Relaxed structures from a DFT study of these cases:
- C in place of one Ni atom in the top plane of the Ni-terminated δ-Ni2Si(100) surface; axes b < a < c
- C in place of one Ni atom 0.7 Å below the Ni-terminated δ-Ni2Si(100) surface; axes b < a < c
- C in place of one Ni atom 3.8 Å below the Ni-terminated δ-Ni2Si(100) surface; axes b < a < c
- C in place of one Ni atom 4.4 Å below the Ni-terminated δ-Ni2Si(100) surface; axes b < a < c

They can include metastable forms, forms that only their symmetry keeps from distorting, and reference structures, such as a clean host or a free molecule. Many lattices were held, and may come from another functional. Learned potentials proposed many of the starting structures, and made any amorphous part.

A slab (1 C, 39 Ni and 20 Si atoms), relaxed in rev-vdW-DF2 with the first 24 atoms held:
60
Lattice="7.9554 0 0 -3.4654 6.5672 0 0 0 25.6" pbc="T T F"
Ni 0.833 1.489 5.5
Ni -0.9 4.773 5.5
Ni 3.056 2.662 6.145
Ni 1.323 5.945 6.145
Si 6.811 0.446 6.372
Si 5.078 3.729 6.372
Si 2.833 0.446 6.732
Si 1.101 3.729 6.732
Ni -0.922 2.662 6.958
Ni -2.655 5.945 6.958
Ni 4.811 1.489 7.603
Ni 3.078 4.773 7.603
Ni 1.412 1.794 8.006
Ni -0.321 5.078 8.006
Ni 7.145 0.622 8.652
Ni 5.412 3.905 8.652
Si 3.39 2.838 8.878
Si 1.657 6.122 8.878
Si -0.588 2.838 9.238
Si -2.321 6.122 9.238
Ni 3.167 0.622 9.464
Ni 1.434 3.905 9.464
Ni 5.39 1.794 10.109
Ni 3.657 5.078 10.109
Ni 0.824 1.488 10.523
Ni -0.906 4.768 10.527
Ni 3.066 2.659 11.12
Ni 1.327 5.947 11.156
Si 6.814 0.444 11.392
Si 5.082 3.734 11.391
Si 2.843 0.442 11.749
Si 1.105 3.732 11.755
Ni -0.913 2.665 12.011
Ni -2.648 5.957 12.015
Ni 4.801 1.508 12.618
Ni 3.086 4.739 12.586
Ni 1.438 1.793 12.983
Ni -0.382 5.057 13.018
Ni 5.387 3.885 13.647
Ni 7.176 0.637 13.652
Si 1.709 6.128 13.895
Si 3.372 2.812 14.055
Si -0.634 2.817 14.33
Si -2.399 6.129 14.341
Ni 3.163 0.557 14.414
Ni 1.382 3.924 14.371
Ni 5.365 1.669 15.087
Ni 3.606 4.955 15.058
Ni 1.142 1.688 15.463
Ni -1.061 4.789 15.592
Ni 1.147 5.821 16.096
Ni 3.363 2.512 16.387
Si 2.647 0.315 16.684
Ni -0.793 2.565 16.653
Ni -3.037 6.31 16.725
Si 1.228 3.628 16.752
Si 5.104 4.029 16.917
C 5.255 2.159 17.041
Si 6.147 0.516 17.205
Ni 2.989 4.843 17.44

A slab (1 C, 39 Ni and 20 Si atoms), relaxed in rev-vdW-DF2 with the first 24 atoms held:
60
Lattice="7.9554 0 0 -3.4654 6.5672 0 0 0 25.6" pbc="T T F"
Ni 0.833 1.489 5.5
Ni -0.9 4.773 5.5
Ni 3.056 2.662 6.145
Ni 1.323 5.945 6.145
Si 6.811 0.446 6.372
Si 5.078 3.729 6.372
Si 2.833 0.446 6.732
Si 1.101 3.729 6.732
Ni -0.922 2.662 6.958
Ni -2.655 5.945 6.958
Ni 4.811 1.489 7.603
Ni 3.078 4.773 7.603
Ni 1.412 1.794 8.006
Ni -0.321 5.078 8.006
Ni 7.145 0.622 8.652
Ni 5.412 3.905 8.652
Si 3.39 2.838 8.878
Si 1.657 6.122 8.878
Si -0.588 2.838 9.238
Si -2.321 6.122 9.238
Ni 3.167 0.622 9.464
Ni 1.434 3.905 9.464
Ni 5.39 1.794 10.109
Ni 3.657 5.078 10.109
Ni 0.801 1.474 10.536
Ni -0.93 4.754 10.536
Ni 3.04 2.651 11.141
Ni 1.305 5.939 11.141
Si 6.799 0.439 11.415
Si 5.066 3.724 11.415
Si 2.803 0.43 11.73
Si 1.068 3.713 11.743
Ni -0.937 2.654 12.038
Ni -2.666 5.94 12.05
Ni 4.774 1.469 12.607
Ni 3.059 4.763 12.555
Ni 1.39 1.762 13.022
Ni -0.36 5.079 13.023
Ni 7.114 0.633 13.695
Ni 5.404 3.874 13.696
Si 3.353 2.847 13.83
Si 1.643 6.087 13.832
Si -0.626 2.819 14.351
Ni 1.389 3.882 14.441
Si -2.371 6.095 14.36
Ni 3.14 0.608 14.536
Ni 3.579 5.038 15.026
Ni 5.316 1.756 15.206
Ni 0.898 1.542 15.555
Ni -0.82 4.797 15.555
Ni 3.075 2.664 16.099
Ni 1.334 5.96 16.101
C 3.938 1.03 16.296
Si 6.773 0.421 16.695
Ni -0.924 2.661 16.745
Si 5.037 3.713 16.696
Ni -2.715 5.914 16.701
Si 1.109 3.733 16.796
Si 2.602 0.32 17.319
Ni 3.062 4.764 17.396

A slab (1 C, 39 Ni and 20 Si atoms), relaxed in rev-vdW-DF2 with the first 24 atoms held:
60
Lattice="7.9554 0 0 -3.4654 6.5672 0 0 0 25.6" pbc="T T F"
Ni 0.833 1.489 5.5
Ni -0.9 4.773 5.5
Ni 3.056 2.662 6.145
Ni 1.323 5.945 6.145
Si 6.811 0.446 6.372
Si 5.078 3.729 6.372
Si 2.833 0.446 6.732
Si 1.101 3.729 6.732
Ni -0.922 2.662 6.958
Ni -2.655 5.945 6.958
Ni 4.811 1.489 7.603
Ni 3.078 4.773 7.603
Ni 1.412 1.794 8.006
Ni -0.321 5.078 8.006
Ni 7.145 0.622 8.652
Ni 5.412 3.905 8.652
Si 3.39 2.838 8.878
Si 1.657 6.122 8.878
Si -0.588 2.838 9.238
Si -2.321 6.122 9.238
Ni 3.167 0.622 9.464
Ni 1.434 3.905 9.464
Ni 5.39 1.794 10.109
Ni 3.657 5.078 10.109
Ni 0.843 1.522 10.517
Ni -0.867 4.762 10.517
Ni 3.068 2.672 11.152
Ni 1.338 5.95 11.153
Si 6.82 0.476 11.363
Si 5.109 3.72 11.364
Si 2.855 0.457 11.763
Si 1.127 3.743 11.767
Ni -2.634 5.956 11.86
Ni -0.88 2.684 12.044
Ni 4.815 1.493 12.576
Ni 3.122 4.797 12.598
Ni 1.412 1.799 13.059
Ni -0.317 5.076 13.059
Ni 7.161 0.676 13.622
Ni 5.466 3.889 13.622
Si 3.445 2.849 13.91
Si 1.696 6.163 13.909
Si -2.312 6.127 14.058
Si -0.558 2.855 14.429
Ni 1.468 3.925 14.41
Ni 3.133 0.605 14.495
Ni 5.334 1.765 15.019
Ni 3.704 5.104 15.04
Ni 0.761 0.825 15.957
Ni -1.489 5.092 15.958
Ni 2.921 2.623 16.111
Ni 1.213 5.861 16.111
Ni -1.014 2.616 16.679
Si 0.947 3.652 16.708
Si 2.877 0.472 16.829
C 4.598 5.578 16.753
Si 6.643 0.354 16.946
Si 4.906 3.647 16.947
Ni 2.918 4.691 17.421
Ni 4.75 1.461 17.461

A slab (1 C, 39 Ni and 20 Si atoms), relaxed in rev-vdW-DF2 with the first 24 atoms held:
60
Lattice="7.9554 0 0 -3.4654 6.5672 0 0 0 25.6" pbc="T T F"
Ni 0.833 1.489 5.5
Ni -0.9 4.773 5.5
Ni 3.056 2.662 6.145
Ni 1.323 5.945 6.145
Si 6.811 0.446 6.372
Si 5.078 3.729 6.372
Si 2.833 0.446 6.732
Si 1.101 3.729 6.732
Ni -0.922 2.662 6.958
Ni -2.655 5.945 6.958
Ni 4.811 1.489 7.603
Ni 3.078 4.773 7.603
Ni 1.412 1.794 8.006
Ni -0.321 5.078 8.006
Ni 7.145 0.622 8.652
Ni 5.412 3.905 8.652
Si 3.39 2.838 8.878
Si 1.657 6.122 8.878
Si -0.588 2.838 9.238
Si -2.321 6.122 9.238
Ni 3.167 0.622 9.464
Ni 1.434 3.905 9.464
Ni 5.39 1.794 10.109
Ni 3.657 5.078 10.109
Ni 0.843 1.518 10.521
Ni -0.878 4.761 10.522
Ni 3.068 2.677 11.147
Ni 1.339 5.952 11.152
Si 6.819 0.468 11.36
Si 5.104 3.719 11.384
Si 2.847 0.462 11.755
Si 1.125 3.739 11.762
Ni -2.638 5.953 11.886
Ni -0.883 2.673 12.038
Ni 4.802 1.493 12.584
Ni 3.112 4.788 12.615
Ni -0.308 5.091 13.029
Ni 1.412 1.807 13.067
Ni 7.178 0.641 13.613
Ni 5.467 3.864 13.651
Si 3.426 2.854 13.927
Si 1.693 6.166 13.926
Si -2.302 6.087 14.102
Si -0.536 2.785 14.395
Ni 1.445 3.944 14.445
Ni 3.132 0.603 14.509
Ni 5.36 1.734 15.024
Ni 3.701 5.11 15.079
Ni -0.941 4.834 15.59
Ni 0.82 0.632 16.052
Ni 2.93 2.647 16.113
Ni 1.321 5.928 16.169
Ni -0.948 2.584 16.678
Si 2.941 0.464 16.827
Si 0.976 3.692 16.764
Si 5.05 3.793 16.75
C 4.494 5.601 16.875
Si 6.639 0.386 17.111
Ni 4.759 1.614 17.442
Ni 2.922 4.636 17.509

A slab (1 C, 39 Ni and 20 Si atoms), relaxed in rev-vdW-DF2 with the first 24 atoms held:
60
Lattice="7.9554 0 0 -3.4654 6.5672 0 0 0 25.6" pbc="T T F"
Ni 0.833 1.489 5.5
Ni -0.9 4.773 5.5
Ni 3.056 2.662 6.145
Ni 1.323 5.945 6.145
Si 6.811 0.446 6.372
Si 5.078 3.729 6.372
Si 2.833 0.446 6.732
Si 1.101 3.729 6.732
Ni -0.922 2.662 6.958
Ni -2.655 5.945 6.958
Ni 4.811 1.489 7.603
Ni 3.078 4.773 7.603
Ni 1.412 1.794 8.006
Ni -0.321 5.078 8.006
Ni 7.145 0.622 8.652
Ni 5.412 3.905 8.652
Si 3.39 2.838 8.878
Si 1.657 6.122 8.878
Si -0.588 2.838 9.238
Si -2.321 6.122 9.238
Ni 3.167 0.622 9.464
Ni 1.434 3.905 9.464
Ni 5.39 1.794 10.109
Ni 3.657 5.078 10.109
Ni 0.813 1.478 10.518
Ni -0.951 4.745 10.523
Ni 1.279 5.923 11.145
Ni 3.046 2.658 11.162
Si 6.779 0.429 11.456
Si 5.075 3.727 11.527
Si 2.787 0.432 11.734
Si 1.062 3.701 11.733
Ni -0.943 2.626 11.999
Ni -2.696 5.949 11.998
Ni 4.805 1.487 12.563
Ni 3.072 4.771 12.562
Ni 1.306 1.74 13.032
Ni -0.475 4.997 12.983
Si 1.536 6.059 13.676
Si 3.344 2.815 13.755
Ni 7.009 0.551 13.875
Si -0.625 2.83 14.238
Si -2.35 6.097 14.237
Ni 3.142 0.634 14.391
Ni 1.429 3.88 14.391
Ni 5.222 2.205 14.966
Ni 3.899 4.712 14.966
Ni -0.712 4.873 15.441
Ni 0.798 1.471 15.607
C 5.577 3.994 15.727
Ni 1.428 6.002 15.887
Ni 2.982 2.625 16.155
Si 6.882 0.484 16.639
Si 2.852 0.394 16.711
Ni -1.09 2.836 16.709
Si 1.066 3.776 16.711
Ni -2.607 5.709 16.71
Ni 4.852 1.319 17.379
Ni 2.959 4.904 17.379
Si 4.7 3.531 17.525

A slab (1 C, 39 Ni and 20 Si atoms), relaxed in rev-vdW-DF2 with the first 24 atoms held:
60
Lattice="7.9554 0 0 -3.4654 6.5672 0 0 0 25.6" pbc="T T F"
Ni 0.833 1.489 5.5
Ni -0.9 4.773 5.5
Ni 3.056 2.662 6.145
Ni 1.323 5.945 6.145
Si 6.811 0.446 6.372
Si 5.078 3.729 6.372
Si 2.833 0.446 6.732
Si 1.101 3.729 6.732
Ni -0.922 2.662 6.958
Ni -2.655 5.945 6.958
Ni 4.811 1.489 7.603
Ni 3.078 4.773 7.603
Ni 1.412 1.794 8.006
Ni -0.321 5.078 8.006
Ni 7.145 0.622 8.652
Ni 5.412 3.905 8.652
Si 3.39 2.838 8.878
Si 1.657 6.122 8.878
Si -0.588 2.838 9.238
Si -2.321 6.122 9.238
Ni 3.167 0.622 9.464
Ni 1.434 3.905 9.464
Ni 5.39 1.794 10.109
Ni 3.657 5.078 10.109
Ni 0.829 1.487 10.522
Ni -0.878 4.784 10.59
Ni 3.033 2.649 11.112
Ni 1.332 5.949 11.175
Si 6.834 0.457 11.337
Si 5.095 3.738 11.376
Si 2.821 0.41 11.763
Si 1.064 3.739 11.762
Ni -0.915 2.658 12.04
Ni -2.654 5.952 12.039
Ni 4.732 1.549 12.568
Ni 3.084 4.672 12.567
Ni 1.385 1.78 13.042
Ni 7.11 0.603 13.611
Ni 5.34 3.867 13.648
Si 1.667 6.126 13.585
Si 3.338 2.811 14.007
Si -0.763 2.723 14.37
Si -2.513 6.042 14.37
Ni 2.959 0.567 14.62
Ni 1.272 3.763 14.621
C 0.349 5.43 14.594
Ni 5.262 1.63 15.048
Ni 3.449 5.065 15.047
Ni 0.749 1.444 15.629
Ni -1.036 4.7 15.561
Ni 2.926 2.592 16.207
Ni 1.079 5.815 16.29
Ni -1.091 2.569 16.789
Ni -2.826 5.857 16.789
Si 6.581 0.323 16.854
Si 4.871 3.619 16.939
Si 2.625 0.435 17.002
Si 0.975 3.562 17.002
Ni 4.654 1.402 17.481
Ni 2.919 4.691 17.48

A slab (1 C, 39 Ni and 20 Si atoms), relaxed in rev-vdW-DF2 with the first 24 atoms held:
60
Lattice="7.9554 0 0 -3.4654 6.5672 0 0 0 25.6" pbc="T T F"
Ni 0.833 1.489 5.5
Ni -0.9 4.773 5.5
Ni 3.056 2.662 6.145
Ni 1.323 5.945 6.145
Si 6.811 0.446 6.372
Si 5.078 3.729 6.372
Si 2.833 0.446 6.732
Si 1.101 3.729 6.732
Ni -0.922 2.662 6.958
Ni -2.655 5.945 6.958
Ni 4.811 1.489 7.603
Ni 3.078 4.773 7.603
Ni 1.412 1.794 8.006
Ni -0.321 5.078 8.006
Ni 7.145 0.622 8.652
Ni 5.412 3.905 8.652
Si 3.39 2.838 8.878
Si 1.657 6.122 8.878
Si -0.588 2.838 9.238
Si -2.321 6.122 9.238
Ni 3.167 0.622 9.464
Ni 1.434 3.905 9.464
Ni 5.39 1.794 10.109
Ni 3.657 5.078 10.109
Ni 0.827 1.499 10.526
Ni -0.889 4.782 10.537
Ni 3.082 2.632 11.141
Ni 1.36 5.922 11.151
Si 6.823 0.471 11.408
Si 5.122 3.743 11.386
Si 2.704 0.395 11.69
Si 1.139 3.747 11.784
Ni -0.839 2.698 12.021
Ni -2.704 5.945 12.017
Ni 4.94 1.648 12.626
Ni 3.117 4.701 12.608
C 0.541 6.525 12.859
Ni 1.444 1.827 13.059
Ni 5.568 3.963 13.642
Ni 7.226 0.636 13.677
Si 3.544 2.895 14.014
Si 1.834 6.063 14.042
Si -0.519 2.844 14.335
Si -2.26 6.131 14.331
Ni 3.213 0.675 14.525
Ni 1.535 3.841 14.544
Ni 5.475 1.78 15.093
Ni 3.75 5.041 15.08
Ni -0.689 4.841 15.525
Ni 0.966 1.509 15.626
Ni 3.132 2.628 16.234
Ni 1.393 5.921 16.213
Ni -0.859 2.709 16.746
Ni -2.545 5.884 16.737
Si 6.894 0.435 16.838
Si 2.928 0.434 16.87
Si 1.2 3.719 16.86
Si 5.059 3.664 16.921
Ni 4.92 1.442 17.487
Ni 3.153 4.793 17.489
